Relaxed structures: Zr3Cu on amorphous ZrO2

The learned potential PET-MAD made the oxide and the electrode by melting and quenching. DFT then relaxed the atoms toward forces of 0.1 eV/Å.

A periodic stack of oxide and electrode (Cu15O84Zr87), relaxed in r2SCAN:
186
Lattice="10.5 0 0 0 10.5 0 0 0 25.5424" pbc="T T T"
Zr 3.57 2.408 0.001
O 6.903 5.236 0
Zr 4.376 9.366 0.005
Zr 1.36 6.081 0.356
O 3.541 7.332 0.369
Zr 9.676 9.364 0.588
Zr 10.343 2.392 0.786
O 8.441 7.583 0.983
O 3.61 0.389 1.111
Zr 7.086 1.153 1.052
O 5.423 2.655 1.141
O 0.739 4.292 1.052
O 0.495 0.421 1.248
O 0.519 7.794 1.267
O 8.26 2.862 1.425
O 5.467 8.555 1.59
O 5.165 5.616 1.794
O 8.086 9.912 1.783
O 2.758 2.611 1.936
Zr 7.017 4.499 1.943
O 2.325 6.001 2.243
Zr 2.088 0.182 2.536
Zr 7.251 8.057 2.531
O 2.778 8.806 2.51
Zr 4.113 7.2 2.673
O 0.136 2.571 2.893
O 7.885 5.987 2.936
O 6.265 1.052 2.965
Zr 1.592 4.146 3.062
Zr 4.575 2.369 3.162
Zr 1.129 7.587 3.341
O 6.19 3.759 3.634
O 0.173 5.714 3.605
O 0.602 9.597 3.696
O 5.715 7.376 3.884
O 3.463 3.964 3.988
O 3.161 0.96 4.079
O 8.797 0.791 4.278
O 8.303 8.215 4.307
O 2.833 7.162 4.447
Zr 9.84 2.489 4.791
Zr 9.036 6.188 4.796
O 8.682 4.148 4.884
Zr 6.84 0.816 4.968
O 1.188 3.45 5.037
O 5.458 9.867 4.966
O 5.16 2.165 5.276
O 0.192 7.585 5.343
Zr 9.85 9.673 5.388
Zr 6.576 3.986 5.652
Zr 6.388 8.128 5.74
Zr 3.083 3.442 5.944
O 7.133 6.035 5.913
Zr 3.671 10.302 5.946
O 0.091 1.024 6.063
O 7.801 9.842 6.194
O 7.593 2.272 6.32
O 4.803 4.583 6.429
Zr 2.361 7.3 6.421
O 4.311 8.275 6.534
O 1.895 9.364 6.513
O 2.936 1.587 6.902
O 2.385 5.26 6.874
Cu 10.064 7.32 7.426
Zr 0.952 1.663 7.852
Zr 7.312 6.46 8.133
Zr 8.03 9.29 8.224
Zr 4.215 5.109 8.338
Zr 7.603 1.892 8.402
Zr 1.023 4.925 8.496
Zr 4.873 8.472 8.601
Zr 4.145 1.316 8.731
Zr 1.452 9.241 8.69
Zr 8.684 4.444 9.599
Zr 9.88 7.346 10.07
Zr 9.558 0.206 10.196
Cu 0.059 2.755 10.154
Cu 1.831 0.981 10.317
Cu 5.565 6.311 10.273
Zr 5.886 3.464 10.41
Zr 2.659 6.825 10.494
Cu 7.244 8.168 10.469
Cu 3.511 9.809 10.509
Zr 2.712 3.555 10.754
Zr 6.349 0.371 10.893
Cu 4.047 1.489 11.806
Zr 0.14 5.068 11.792
Zr 1.044 9.117 11.861
Zr 8.343 2.337 12.039
Zr 7.569 5.739 12.146
Zr 5.02 8.389 12.101
Zr 0.623 1.782 12.705
Zr 8.479 9.429 12.715
Zr 4.597 5.438 12.858
Cu 3.1 10.153 13.056
Zr 5.992 2.935 13.482
Zr 2.392 7.232 13.638
Zr 1.89 4.318 13.991
Zr 9.886 6.989 14.041
Zr 5.908 0.169 14.379
Zr 6.473 7.704 14.502
Zr 3.214 1.788 14.639
Zr 9.135 3.961 14.578
Zr 0.641 9.775 14.766
Cu 6.748 5.169 14.924
Zr 8.68 1.064 15.257
Cu 4.462 4.113 15.406
Cu 0.716 2.335 15.514
Zr 3.741 9.143 15.563
Cu 8.642 8.868 15.677
Cu 2.708 6.119 16.003
Cu 0.356 5.171 16.306
Zr 6.77 3.08 16.625
Zr 5.098 6.3 16.921
Zr 8.436 6.396 16.892
Zr 1.058 7.868 17.097
Zr 4.606 1.233 17.273
Zr 2.526 3.717 17.271
Zr 6.353 9 17.283
Zr 1.563 0.478 17.539
Zr 9.703 2.519 17.732
Zr 9.19 9.943 18.131
Cu 3.625 8.84 18.271
O 7.299 3.385 18.604
O 5.149 5.449 18.836
O 3.463 2.472 18.89
O 8.463 5.816 18.973
O 2.1 4.711 19.177
Zr 0.19 5.616 19.153
O 5.464 1.088 19.321
O 8.601 1.304 19.313
O 1.4 7.25 19.334
O 7.093 9.136 19.276
Zr 5.339 3.356 19.64
O 10.382 3.426 19.574
O 1.642 0.701 19.678
Zr 3.426 6.41 19.72
Zr 6.793 6.927 19.686
Zr 1.055 9.125 20.137
Zr 8.462 3.985 20.219
Zr 3.695 0.208 20.273
Zr 7.136 0.443 20.315
Zr 1.9 2.873 20.316
O 9.541 9.559 20.257
O 5.082 7.242 20.772
O 6.664 4.822 20.879
O 3.809 4.096 20.953
O 9.825 5.439 21.101
O 6.173 2.326 21.437
O 2.877 1.585 21.714
O 2.813 6.474 21.672
O 2.433 9.56 21.68
O 5.304 10.079 21.707
O 7.54 7.93 21.828
O 0.334 8.057 21.956
O 8.748 3.211 22.082
O 1.355 3.815 22.2
Zr 9.145 9.125 22.243
O 7.739 0.284 22.354
Zr 5.581 8.014 22.511
O 10.394 0.466 22.748
Zr 6.51 4.086 22.818
Zr 3.158 4.679 22.815
Zr 10.109 4.782 23.034
Zr 2.069 7.936 23.025
Zr 5.57 1.14 23.18
O 8.052 5.376 23.217
O 5.092 5.633 23.184
Zr 1.879 0.62 23.325
Zr 8.911 1.7 23.464
O 4.622 3.034 23.552
O 3.984 8.51 23.614
O 1.793 6.043 23.858
O 7.031 2.382 24.025
O 3.831 0.657 24.174
O 9.062 8.703 24.275
O 9.906 3.213 24.408
O 1.574 9.388 24.366
O 6.18 7.599 24.503
O 10.027 6.016 24.742
Zr 8.117 6.795 24.706
O 1.68 1.992 24.861
O 6.075 0.083 25.086
O 3.378 4.551 25.155
Zr 4.927 5.956 25.331
O 8.962 0.876 25.383

A periodic stack of oxide and electrode (Cu15O84Zr87), relaxed in r2SCAN:
186
Lattice="10.5 0 0 0 10.5 0 0 0 25.6906" pbc="T T T"
O 5.655 9.686 0.016
Zr 6.895 0.906 0.175
O 2.813 1.29 0.349
Zr 6.763 5.4 0.299
Zr 1.833 3.127 0.39
Zr 9.132 3.207 0.655
O 0.358 4.609 0.978
Zr 8.918 8.774 1.109
O 2.789 6.288 1.152
Zr 1.726 8.301 1.349
O 7.369 2.799 1.427
O 10.399 7.105 1.423
O 0.108 2.062 1.477
O 5.466 1.049 1.754
O 0.194 9.653 1.814
O 8.195 0.193 1.89
O 8.475 5.022 1.908
O 3.067 3.403 2.04
O 3.245 9.753 2.036
O 5.69 5.079 2.083
Zr 3.567 1.366 2.357
O 7.841 7.86 2.437
Zr 3.746 5.335 2.716
Zr 10.239 5.614 2.941
Zr 10.184 0.757 2.993
O 2.005 7.913 3.301
O 1.634 1.172 3.426
Zr 7.234 4.168 3.352
Zr 6.838 0.803 3.476
O 5.869 9.444 3.508
O 5.896 2.706 3.648
O 8.611 2.06 3.763
O 4.466 6.976 3.753
Zr 3.915 8.964 3.755
O 1.563 5.36 3.977
O 3.95 0.724 4.292
O 9.903 7.047 4.341
Zr 7.229 8.17 4.283
O 9.147 4.475 4.402
O 8.37 9.866 4.466
O 4.035 4.451 4.611
O 7.031 6.054 4.55
O 10.473 0.628 5.224
Zr 1.333 7.334 5.169
O 2.654 9.2 5.415
Zr 2.061 0.772 5.496
O 6.365 0.98 5.477
Zr 4.985 2.596 5.475
Zr 9.249 2.554 5.691
Zr 5.148 5.997 5.734
Zr 2.24 4.45 5.895
O 0.595 3.239 6.007
O 5.468 8.106 5.974
Zr 8.768 5.926 6.053
O 2.994 2.457 6.169
O 3.016 6.52 6.257
O 8.118 7.954 6.287
Zr 9.347 9.698 6.453
O 0.439 5.829 6.581
O 0.43 8.446 6.624
O 8.526 1.109 7.049
O 8.668 4.034 6.996
O 4.428 4.335 7.152
Zr 3.812 8.727 7.193
Zr 6.412 0.92 7.554
Zr 6.58 4.145 7.867
Zr 6.676 7.648 8.019
Zr 0.138 4.15 8.134
Zr 3.667 2.31 8.284
Zr 0.635 7.211 8.443
Zr 3.713 5.764 8.648
Zr 1.428 0.048 9.048
Cu 8.699 6.157 9.03
Zr 9.066 1.23 9.104
Cu 4.659 10.225 9.156
Cu 9.495 9.151 9.356
Cu 2.881 8.273 9.615
Cu 7.092 9.901 9.757
Cu 8.519 3.707 9.927
Zr 6.146 2.071 10.481
Zr 6.459 5.552 10.525
Zr 1.515 2.85 10.633
Cu 4.227 3.806 10.556
Zr 10.317 5.389 11.045
Zr 5.043 8.298 11.05
Zr 8.266 7.926 11.284
Zr 3.181 0.391 11.372
Zr 1.032 8.374 11.578
Zr 2.99 5.856 11.801
Zr 10.028 0.645 12.039
Zr 8.351 3.229 12.504
Zr 7.127 10.468 12.579
Cu 8.492 6.031 13.001
Zr 3.69 2.845 13.066
Zr 5.783 5.02 13.188
Zr 6.279 7.866 13.792
Zr 0.681 3.211 13.863
Zr 3.142 7.994 13.927
Zr 0.759 6.167 14.006
Zr 1.478 0.119 14.137
Zr 9.385 8.754 14.216
Zr 4.476 0.03 14.341
Zr 9.016 1.484 14.939
Zr 6.144 2.651 14.9
Zr 8.6 4.931 15.334
Zr 3.566 5.314 15.342
Cu 6.975 10.082 15.295
Cu 6.147 5.788 15.845
Zr 3.395 2.275 16.233
Cu 0.697 1.631 16.348
Cu 7.458 7.739 16.404
Cu 9.848 7.257 16.52
Zr 4.875 8.112 16.637
Cu 2.851 10.112 16.58
Cu 0.516 9.705 16.781
Zr 0.744 4.349 16.885
Zr 1.849 7.401 16.901
Zr 8.611 9.831 17.378
Zr 5.74 0.768 17.547
Zr 5.51 4.064 17.72
Zr 8.603 2.961 17.755
Zr 8.363 6.03 18.414
O 4.968 9.405 18.364
O 6.649 2.457 18.649
Zr 0.739 1.379 18.893
O 1.794 7.462 19.002
O 1.801 3.349 19.41
O 4.409 4.336 19.445
Zr 2.707 5.543 19.443
O 8.632 9.048 19.386
Zr 6.583 8.737 19.494
Zr 3.187 9.039 19.492
O 9.336 2.269 19.711
Zr 0.069 8.35 19.736
Zr 3.648 2.502 20.036
O 7.087 6.815 20.029
O 2.614 0.683 20.098
Zr 10.4 4.156 20.121
O 9.628 6.208 20.116
O 3.906 7.079 20.237
O 0.015 0.02 20.293
O 6.98 0.136 20.408
Zr 7.369 2.794 20.612
O 4.878 9.26 20.925
O 1.652 8.86 21.249
O 5.378 2.066 21.256
O 1.486 5.336 21.267
Zr 8.767 10.179 21.426
Zr 8.067 5.931 21.711
O 9.655 8.355 21.698
O 9.049 3.952 21.79
O 6.58 4.326 21.848
Zr 1.493 0.394 21.912
O 0.793 2.54 21.859
O 3.345 3.166 22.062
Zr 4.618 7.396 22.099
Zr 5.763 0.199 22.212
O 7.856 1.573 22.212
O 6.607 7.006 22.745
O 7.338 9.562 22.783
O 10.177 0.422 22.88
Zr 1.803 4.101 22.914
Zr 0.744 7.544 22.883
O 4.255 5.481 23.014
Zr 9.511 2.351 23.141
Zr 5.148 3.589 23.093
O 9.589 6.253 23.114
O 2.862 7.501 23.117
O 2.941 0.323 23.213
O 4.932 9.054 23.424
O 5.51 1.281 24.08
O 1.336 5.817 24.153
O 0.497 3.135 24.417
Zr 6.717 8.39 24.422
O 3.034 4.031 24.725
O 0.227 8.104 24.736
O 5.912 4.08 24.841
Zr 3.4 6.353 24.793
O 8.504 1.907 24.901
Zr 3.853 10.246 24.947
O 8.566 4.652 25.002
Zr 10.011 6.092 25.199
O 8.064 9.739 25.248
O 5.389 6.788 25.289
O 2.941 8.489 25.428
O 8.074 7.13 25.518

A periodic stack of oxide and electrode (Cu15O84Zr87), relaxed in r2SCAN:
186
Lattice="10.5 0 0 0 10.5 0 0 0 25.5994" pbc="T T T"
O 5.873 5.032 0.019
Zr 4.14 3.832 0.134
Zr 7.522 1.933 0.254
O 9.291 3.281 0.32
O 1.706 7.917 0.286
O 2.692 5.163 0.64
O 0.883 0.561 0.731
O 9.764 8.748 0.918
O 6.128 0.11 1.052
O 8.659 0.461 1.07
Zr 6.131 6.662 1.238
O 3.415 10.152 1.161
O 8.211 5.632 1.401
O 4.64 7.974 1.535
O 1.161 3.065 1.702
O 7.315 8.268 1.851
Zr 2.579 1.465 2.003
O 7.244 2.885 2.064
O 0.15 5.59 2.067
Zr 2.486 8.455 2.085
O 3.998 3.191 2.168
Zr 9.43 7.243 2.288
Zr 9.28 3.848 2.472
Zr 10.054 10.439 2.458
Zr 2.015 4.675 2.841
Zr 5.498 9.504 2.773
O 5.853 5.824 2.97
O 2.635 6.597 2.982
O 1.706 10.367 2.963
O 0.563 8.242 3.147
O 4.243 0.776 3.261
O 9.78 1.84 3.257
Zr 5.696 2.304 3.27
O 6.646 0.539 3.763
O 3.698 8.824 3.876
O 8.196 4.635 3.96
O 9.051 9.615 3.981
O 0.322 4.134 4.095
O 2.282 2.151 4.199
O 6.426 8.482 4.312
O 8.934 7.066 4.374
Zr 6.777 6.441 4.578
Zr 2.808 0.024 4.833
O 2.905 4.811 4.765
O 5.471 3.12 4.999
Zr 3.065 6.944 5.007
Zr 0.357 2.194 5.058
O 0.747 0.191 5.296
Zr 7.442 9.966 5.34
Zr 9.618 5.329 5.377
Zr 0.025 8.648 5.352
O 4.965 6.601 5.535
O 0.91 6.596 5.572
Zr 3.538 3.239 6.027
O 2.284 8.777 6
O 9.313 3.178 6.133
O 3.793 1.075 6.269
O 7.511 5.485 6.316
O 7.142 1.254 6.37
O 9.116 9.673 6.56
O 1.49 2.7 6.744
Zr 6.944 3.382 6.715
O 4.88 4.456 7.129
Zr 5.124 6.504 7.626
Zr 5.363 0.806 7.739
Zr 0.918 6.426 7.725
Zr 8.734 1.003 7.846
Cu 6.451 8.86 7.882
Zr 10.26 3.61 8.063
Zr 2.833 8.775 8.071
Zr 8.222 6.019 8.263
Zr 2.257 1.677 8.539
Zr 9.37 8.638 8.466
Zr 4.512 3.555 9.046
Cu 0.727 10.143 9.294
Cu 7.369 0.055 9.719
Zr 7.457 3.1 9.679
Cu 3.545 6.422 9.699
Zr 1.779 4.457 10.183
Cu 6.116 5.43 10.332
Zr 6.765 8.054 10.385
Zr 4.374 10.484 10.431
Zr 1.016 7.37 10.564
Zr 9.973 1.885 10.714
Zr 9.035 5.687 11.064
Cu 5.424 2.571 11.471
Zr 1.698 10.071 11.725
Zr 2.671 2.244 11.947
Zr 4.063 7.881 11.868
Zr 9.367 9.159 11.873
Zr 7.118 0.669 12.282
Zr 4.081 4.984 12.331
Cu 6.607 5.877 12.682
Zr 7.95 3.412 12.832
Zr 0.479 4.25 12.862
Zr 1.781 6.889 13.403
Zr 10.127 1.304 13.51
Zr 6.745 8.293 13.531
Zr 3.964 10.12 13.859
Zr 5.064 2.637 14.144
Zr 9.327 6.737 14.086
Zr 0.868 9.44 14.502
Cu 2.702 4.449 14.668
Cu 8.662 9.734 14.816
Cu 6.281 10.494 14.961
Zr 2.248 1.794 15.094
Zr 4.396 6.775 15.174
Zr 7.033 5.026 15.323
Zr 7.721 1.948 15.537
Zr 10.115 3.654 15.503
Cu 7.428 7.786 16.064
Zr 1.355 6.223 16.377
Cu 5.335 8.939 16.512
Zr 4.54 4.099 16.832
Zr 2.555 9.143 16.767
Cu 9.081 6.079 16.908
Zr 4.8 1.273 16.971
Zr 9.826 8.532 17.116
Cu 7.536 10.064 17.133
Cu 1.806 3.323 17.188
Zr 10.472 1.102 17.259
Zr 8.447 3.757 17.96
Zr 6.205 6.504 18.109
O 1.752 5.613 18.297
O 2.887 9.521 18.768
O 4.83 4.72 18.869
O 5.057 1.037 19.023
Zr 4.942 9.442 19.12
O 9.934 8.315 19.287
O 0.586 1.018 19.381
Zr 3.321 6.032 19.503
Zr 0.194 6.277 19.495
O 7.356 3.292 19.632
O 9.64 4.466 19.645
Zr 1.055 9.527 19.618
Zr 5.375 2.89 19.768
O 4.877 7.367 19.767
Zr 0.43 2.869 20.22
O 7.129 6.224 20.198
Zr 8.106 8.294 20.27
O 6.515 9.529 20.405
O 1.883 7.45 20.474
O 1.562 4.641 20.619
Zr 8.209 4.484 21.189
O 4.042 9.879 21.224
O 3.992 5.412 21.328
O 9.469 6.634 21.3
O 4.106 2.51 21.415
O 9.091 9.876 21.352
O 9.337 2.723 21.608
O 1.503 9.882 21.593
O 6.205 4.11 21.676
Zr 5.782 6.334 21.766
O 1.617 2.34 21.858
O 6.837 1.188 21.963
Zr 2.858 0.766 22.187
Zr 2.651 4.168 22.343
O 7.22 8.034 22.258
Zr 5.781 9.661 22.341
Zr 2.533 8.123 22.355
Zr 8.836 0.836 22.589
O 4.588 7.803 22.564
O 7.695 5.621 22.941
Zr 5.775 2.593 23.068
O 2.484 6.153 23.243
Zr 9.047 7.353 23.201
O 4.631 0.815 23.275
O 0.71 7.882 23.475
O 4.188 3.84 23.699
O 0.059 1.041 23.922
O 2.591 9.856 23.89
O 9.191 9.258 24.047
O 7.488 3.24 24.102
O 1.346 3.984 24.105
O 7.606 0.6 24.299
O 9.86 5.872 24.494
O 5.803 9.273 24.466
Zr 0.616 9.576 24.809
Zr 1.371 6.096 24.86
Zr 8.02 5.042 24.98
O 7.615 7.237 25
Zr 4.578 0.175 25.238
O 5.479 2.161 25.299
Zr 0.712 2.467 25.274
O 2.87 2.064 25.532
Zr 7.708 9.311 25.576

A periodic stack of oxide and electrode (Cu15O84Zr87), relaxed in r2SCAN:
186
Lattice="10.5 0 0 0 10.5 0 0 0 25.2124" pbc="T T T"
O 8.366 0.134 0.042
Zr 7.86 5.237 0.044
O 8.861 3.046 0.163
Zr 6.918 1.876 0.344
Zr 4.14 9.579 0.361
Zr 4.207 5.875 0.506
O 0.173 1.401 1.015
O 8.533 7.372 1.089
O 0.043 9.216 1.247
O 3.752 7.714 1.339
O 0.694 3.949 1.365
O 2.866 10.32 1.642
O 5.298 1.654 1.837
O 3.433 4.418 1.812
O 0.651 6.739 1.819
O 5.857 9.225 1.827
O 8.121 4.519 2.022
O 5.699 6.183 2.033
O 7.799 1.625 2.22
Zr 9.489 2.864 2.248
Zr 1.078 0.174 2.436
Zr 1.511 5.202 2.855
Zr 9.616 7.854 2.88
Zr 4.002 2.741 2.969
Zr 4.773 7.727 3.116
Zr 6.54 0.257 3.247
O 2.267 1.744 3.356
Zr 6.879 5.231 3.437
O 8.285 9.479 3.41
O 10.247 1.382 3.676
O 10.468 4.006 3.738
O 3.187 6.607 3.744
O 8.296 6.593 3.851
O 0.501 9.284 3.917
O 5.271 3.992 4.059
O 0.361 6.489 4.258
O 5.023 1.44 4.488
O 2.553 4.07 4.464
O 5.39 9.276 4.545
O 5.685 6.577 4.678
O 7.574 1.054 4.895
O 7.81 4.104 4.942
Zr 1.047 2.59 4.952
Zr 9.319 10.286 5.085
Zr 3.98 5.401 5.405
Zr 6.487 2.66 5.55
Zr 9.345 5.578 5.459
Zr 1.103 7.955 5.542
Zr 4.228 0.167 6.014
Zr 6.325 8.014 6.143
O 2.672 9.303 6.087
O 2.576 1.624 6.163
O 10.366 1.33 6.272
O 0.096 4.051 6.31
O 2.411 6.489 6.311
O 7.998 9.343 6.467
O 7.753 6.547 6.61
O 5.102 3.895 6.789
Zr 1.349 0.067 7.333
Zr 3.64 7.698 7.623
Zr 9.337 7.881 7.603
O 5.191 9.371 7.609
Zr 9.557 2.731 7.733
Zr 1.169 5.401 7.718
Zr 3.271 2.877 7.825
Zr 6.206 5.505 7.915
Zr 7.132 0.001 8.025
Zr 6.272 2.725 8.618
Cu 8.751 4.982 8.802
Zr 4.008 0.127 9.213
Zr 1.718 8.303 9.677
Cu 8.835 1.266 9.782
Zr 5.938 8.158 9.771
Zr 0.976 3.32 10.113
Zr 3.102 5.375 10.083
Zr 0.896 0.543 10.388
Zr 8.989 9.079 10.383
Cu 5.655 5.045 10.548
Zr 10.29 6.136 10.567
Cu 7.7 6.433 10.75
Zr 4.229 2.613 10.986
Zr 7.985 3.484 10.995
Zr 6.527 0.643 11.204
Zr 3.893 7.455 12.039
Zr 3.64 10.332 12.277
Zr 0.864 8.831 12.574
Zr 6.954 8.785 12.704
Zr 9.168 0.638 12.768
Cu 4.068 4.546 12.771
Zr 1.68 2.071 12.943
Zr 1.46 5.53 12.978
Zr 6.374 5.812 13.103
Zr 9.758 3.674 13.426
Zr 9.197 6.802 13.533
Zr 7.19 2.516 14.061
Cu 6.149 0.166 14.419
Zr 4.082 2.045 14.429
Zr 4.164 8.87 14.8
Cu 9.484 9.358 14.792
Cu 1.899 10.344 14.88
Cu 5.479 4.266 15.008
Zr 3.533 5.899 15.123
Cu 10.36 1.195 15.197
Cu 1.616 3.493 15.155
Cu 7.84 5.063 15.456
Cu 10.456 5.259 15.45
Zr 1.088 7.726 15.5
Zr 7.203 8.242 15.631
Cu 7.803 0.687 16.259
Cu 3.689 3.429 16.62
Zr 9.38 3.03 16.769
Zr 5.053 0.485 17.204
Zr 1.835 1.471 17.186
Zr 6.262 3.099 17.203
Zr 5.783 5.946 17.298
Zr 9.183 6.578 17.392
Zr 9.712 9.782 17.502
Zr 1.746 5.057 17.584
Zr 3.292 7.788 17.636
O 0.56 3.051 18.076
O 0.723 0.269 18.6
O 7.931 3.113 18.597
O 3.382 0.939 18.658
Zr 6.929 8.449 18.662
O 7.544 6.414 18.837
O 0.017 5.591 18.873
O 5.397 4.371 19.01
O 4.974 7.344 18.992
O 5.856 10.226 19.115
Zr 7.537 1.101 19.283
O 2.563 4.255 19.418
O 8.541 9.714 19.391
O 2.439 8.636 19.453
Zr 4.008 2.713 19.625
Zr 0.868 7.301 19.708
Zr 7.285 4.726 19.95
Zr 4.016 5.717 20.028
Zr 3.955 9.88 19.969
Zr 0.461 3.666 20.055
O 9.544 1.828 20.31
Zr 0.513 0.337 20.575
O 1.663 2.183 20.923
O 9.077 4.301 20.858
O 0.098 8.859 20.977
O 4.425 1.202 21.118
O 6.76 3.066 21.179
O 5.966 5.787 21.329
O 7.339 0.398 21.377
O 0.981 5.232 21.375
O 3.952 4.01 21.534
O 2.286 10.308 21.543
O 8.668 7.075 21.616
O 3.46 6.881 21.748
O 4.773 9.054 21.731
Zr 8.665 9.122 21.823
Zr 8.576 2.349 22.106
O 9.694 0.367 22.542
Zr 9.658 5.591 22.461
Zr 5.71 0.371 22.742
Zr 2.832 1.748 22.706
Zr 5.553 7.274 22.737
Zr 2.647 8.696 22.77
O 10.091 3.365 22.941
Zr 5.772 3.851 22.909
Zr 2.503 5.404 22.943
O 1.086 7.011 23.026
O 6.915 8.924 23.076
O 7.756 4.707 23.203
O 7.13 1.914 23.478
O 4.694 2.215 23.459
O 2.203 3.558 23.696
O 4.56 5.417 23.697
O 3.619 10.466 23.669
O 1.206 1.293 23.939
O 9.359 8.559 23.996
O 4.148 8.009 24.09
O 1.514 9.081 24.422
O 9.826 5.644 24.535
O 6.587 6.851 24.586
Zr 10.322 10.397 24.617
O 5.894 0.01 24.848
Zr 0.479 3.058 24.756
O 2.298 6.031 24.964
Zr 0.487 7.347 25.093
O 6.224 3.891 25.18
Zr 7.528 8.775 25.151

A periodic stack of oxide and electrode (Cu15O84Zr87), relaxed in r2SCAN:
186
Lattice="10.5 0 0 0 10.5 0 0 0 25.3466" pbc="T T T"
Zr 2.051 2.517 0.144
Zr 1.909 8.189 0.208
O 0.346 9.317 0.222
Zr 9.588 0.389 0.384
Zr 7.356 2.859 0.622
O 3.365 4.074 0.638
Zr 9.775 5.542 0.594
O 3.608 6.584 0.878
O 5.66 9.511 0.975
O 3.189 1.123 1.106
O 0.768 3.971 1.135
O 0.938 6.573 1.063
O 6.255 6.946 1.235
O 5.957 4.289 1.546
O 0.629 1.425 1.617
O 5.845 1.653 1.59
O 8.368 9.37 1.564
O 2.926 9.073 1.707
O 8.663 4.202 1.779
O 8.442 1.466 1.865
Zr 2.313 5.271 2.031
O 9 6.708 2.076
Zr 4.543 7.879 2.272
Zr 6.836 10.457 2.465
Zr 7.254 5.777 2.73
Zr 2.158 0.35 2.761
Zr 10.175 2.762 2.894
Zr 5.293 3.016 3.187
Zr 9.385 8.392 3.219
O 0.612 9.496 3.303
O 3.634 4.331 3.389
O 2.908 6.855 3.426
O 5.523 9.218 3.61
O 3.687 1.732 3.7
O 0.789 4.383 3.685
O 5.501 6.627 3.664
O 6.847 4.154 3.993
O 6.188 1.291 4.076
O 1.14 1.739 4.119
O 8.073 9.724 4.135
O 7.961 7.102 4.253
O 3.068 9.806 4.288
O 9.161 2.013 4.537
O 0.163 7.272 4.504
Zr 2.549 3.134 4.996
Zr 4.14 5.756 5.029
Zr 1.795 8.422 5.044
Zr 4.485 0.367 5.222
Zr 6.445 7.998 5.211
Zr 7.708 0.875 5.464
Zr 0.232 5.504 5.485
O 4.708 3.675 5.551
O 2.334 5.125 5.766
O 3.624 7.577 5.833
Zr 0.094 1.42 6.114
O 8.974 4.78 6.07
O 6.019 6.102 6.099
O 6.176 9.911 6.103
Zr 7.011 4.172 6.222
O 1.032 10.021 6.191
O 3.03 1.505 6.262
O 0.745 3.35 6.321
O 6.557 2.105 6.609
O 9.016 0.105 6.829
Zr 4.665 2.69 7.625
Zr 2.029 4.233 7.883
Zr 3.184 7.681 7.887
Zr 10.342 9.318 7.865
Zr 2.637 0.247 7.954
Zr 9.624 4.006 8
Cu 0.65 6.694 8.051
Zr 5.624 9.719 8.142
Zr 5.961 6.625 8.167
Zr 8.019 1.531 8.388
Zr 6.924 4.476 9.519
Zr 8.775 7.185 9.585
Cu 3.054 2.491 9.771
Zr 0.548 1.656 9.909
Zr 3.873 5.241 10.031
Cu 4.472 8.213 10.205
Zr 1.583 8.648 10.364
Cu 9.734 9.881 10.451
Zr 0.765 5.405 10.592
Cu 8.643 2.629 10.744
Zr 5.832 2.319 10.761
Zr 7.106 10.005 10.82
Zr 3.958 0.192 10.975
Zr 6.498 7.16 11.645
Zr 8.586 4.942 12.131
Zr 2.784 3.419 12.298
Cu 0.125 3.076 12.366
Zr 3.117 6.831 12.354
Zr 9.83 7.791 12.378
Zr 1.503 0.257 12.737
Zr 9.214 0.867 12.699
Zr 5.588 4.572 12.823
Cu 7.362 9.197 13.369
Zr 6.479 1.454 13.672
Zr 4.174 9.605 13.726
Zr 0.541 5.298 14.031
Cu 5.307 7.191 14.173
Cu 1.586 7.936 14.216
Cu 8.884 3.428 14.383
Zr 7.999 6.68 14.593
Zr 4.011 2.493 14.887
Zr 0.794 1.987 15.039
Zr 3.5 5.37 15.014
Zr 9.616 9.355 15.2
Cu 8.492 1.276 15.444
Cu 1.764 9.906 15.521
Zr 6.255 9.384 15.726
Zr 6.598 4.134 15.804
Cu 9.374 5.091 16.298
Cu 5.83 6.536 16.47
Zr 3.546 7.981 16.641
Zr 0.551 7.122 16.789
Zr 3.594 0.551 16.964
Zr 1.554 4.199 16.963
Zr 6.439 1.599 17.172
Cu 8.454 10.279 17.381
Zr 9.367 2.774 17.567
Zr 8.166 7.644 17.559
Zr 0.64 10.474 17.885
Zr 4.309 3.6 18.05
O 3.634 7.684 18.696
O 2.463 0.679 18.85
O 9.879 7.014 18.769
O 7.535 1.419 18.993
O 2.224 4.415 19.086
O 6.992 6.985 19.12
O 10.217 1.556 19.267
Zr 6.917 4.882 19.269
O 8.868 4.024 19.386
O 1.168 9.103 19.377
O 4.933 5.02 19.467
Zr 0.117 5.166 19.452
Zr 1.674 2.435 19.623
Zr 3.48 9.45 19.618
Zr 3.325 6.054 19.937
O 3.803 2.598 20.039
Zr 5.643 1.388 20.178
O 5.441 9.748 20.386
Zr 10.371 8.146 20.511
Zr 8.669 2.263 20.566
O 1.412 6.63 20.62
O 8.44 8.939 20.596
O 6.671 3.236 20.658
Zr 6.544 7.887 20.844
O 0.466 3.861 21.184
O 4.514 7.383 21.247
O 6.992 5.869 21.407
O 7.359 1.021 21.695
O 1.915 1.633 21.654
O 2.989 4.978 21.715
O 2.895 9.485 21.691
O 9.828 6.459 21.796
O 9.814 1.244 22.076
O 5.01 1.854 22.117
Zr 3.377 3.022 22.28
O 0.049 9.29 22.284
O 8.494 3.627 22.36
Zr 8.533 10.024 22.39
Zr 1.232 5.614 22.546
Zr 1.581 0.06 22.823
Zr 6.498 3.061 22.842
O 7.45 8.092 22.775
Zr 8.269 5.891 22.968
Zr 3.978 8.246 23.029
Zr 10.26 2.885 23.22
O 4.788 4.117 23.475
O 1.69 3.691 23.616
O 2.24 7.081 23.653
O 5.395 9.568 23.771
O 10.093 5.028 23.92
O 3.322 1.707 24.006
O 5.343 6.995 24.131
O 0.691 1.26 24.347
O 2.852 9.588 24.284
O 8.241 10.018 24.397
O 6.278 1.817 24.481
O 7.088 4.465 24.468
O 9.005 2.338 24.827
O 8.427 6.84 24.82
Zr 6.903 8.303 24.914
Zr 4.711 0.571 25.025
Zr 5.036 5.245 25.19
